Relaxed crystal structures

MgZn3Be4Te8 (P-4), relaxed in HSE06:
{"group": "P-4", "cell": {"a": 5.962, "c": 11.69}, "sites": [["Be", "1a", 0, 0, 0], ["Be", "1d", 0.5, 0.5, 0.5], ["Be", "2g", 0, 0.5, 0.2533], ["Mg", "1c", 0.5, 0.5, 0], ["Zn", "1b", 0, 0, 0.5], ["Zn", "2g", 0, 0.5, 0.7479], ["Te", "4h", 0.2134, 0.2441, 0.1294], ["Te", "4h", 0.7205, 0.7487, 0.6236]]}

ZnBeTe2 (Pna21), relaxed in HSE06:
{"group": "Pna2_1", "cell": {"a": 7.162, "b": 8.316, "c": 6.835}, "sites": [["Zn", "4a", 0.0867, 0.1241, 0], ["Be", "4a", 0.0779, 0.6257, -0.0016], ["Te", "4a", 0.0969, 0.1382, 0.3878], ["Te", "4a", 0.0697, 0.6118, 0.3575]]}

Zn5Be3Te8 (P-4), relaxed in HSE06:
{"group": "P-4", "cell": {"a": 5.963, "c": 11.837}, "sites": [["Zn", "1a", 0, 0, 0], ["Be", "1d", 0.5, 0.5, 0.5], ["Be", "2g", 0, 0.5, 0.2561], ["Zn", "1c", 0.5, 0.5, 0], ["Zn", "1b", 0, 0, 0.5], ["Zn", "2g", 0, 0.5, 0.7442], ["Te", "4h", 0.2336, 0.2633, 0.134], ["Te", "4h", 0.7226, 0.7515, 0.622]]}

Zn3Be2Te5 (C2), relaxed in HSE06:
{"group": "C2", "cell": {"a": 13.201, "b": 5.948, "c": 9.338, "beta": 134.58}, "sites": [["Zn", "2a", 0, 0, 0], ["Zn", "4c", 0.9048, 0.4996, 0.2086], ["Be", "4c", 0.3014, 0.5015, 0.4054], ["Te", "4c", 0.1171, 0.2504, 0.3205], ["Te", "4c", 0.2063, 0.7315, 0.1165], ["Te", "2b", 0, 0.784, 0.5]]}

Zn2BeTe3 (Cc), relaxed in HSE06:
{"group": "Cc", "cell": {"a": 7.301, "b": 12.692, "c": 7.289, "beta": 109.14}, "sites": [["Be", "4a", 0, 0.0794, 0], ["Zn", "4a", 0.0002, 0.4154, -0.0016], ["Zn", "4a", -0.0015, 0.7541, -0.0016], ["Te", "4a", 0.3549, 0.0841, 0.1143], ["Te", "4a", 0.3861, 0.4265, 0.1398], ["Te", "4a", 0.3809, 0.7381, 0.1151]]}

ZnRuS4 (P21/c), relaxed in HSE06:
{"group": "P2_1/c", "cell": {"a": 5.812, "b": 5.752, "c": 5.752, "beta": 90.32}, "sites": [["Zn", "2a", 0, 0, 0], ["Ru", "2d", 0.5, 0, 0.5], ["S", "4e", 0.4095, 0.3864, 0.386], ["S", "4e", 0.1161, 0.5961, 0.9023]]}

RuS2 (Pa-3), relaxed in HSE06:
{"group": "Pa-3", "cell": {"a": 5.599}, "sites": [["Ru", "4a", 0, 0, 0], ["S", "8c", 0.3899, 0.3899, 0.3899]]}

Zn2BeTe3 (Imm2), relaxed in HSE06:
{"group": "Imm2", "cell": {"a": 4.213, "b": 12.651, "c": 5.991}, "sites": [["Be", "2a", 0, 0, 0], ["Zn", "4d", 0, 0.3363, 0.0009], ["Te", "2b", 0, 0.5, 0.7235], ["Te", "4d", 0, 0.8421, 0.7665]]}

Zn2BeTe3 (Cmc21), relaxed in HSE06:
{"group": "Cmc2_1", "cell": {"a": 12.626, "b": 7.296, "c": 6.924}, "sites": [["Zn", "8b", 0.1632, 0.3309, 0], ["Be", "4a", 0, 0.1595, 0.4972], ["Te", "8b", 0.1568, 0.3225, 0.3831], ["Te", "4a", 0, 0.147, 0.8543]]}
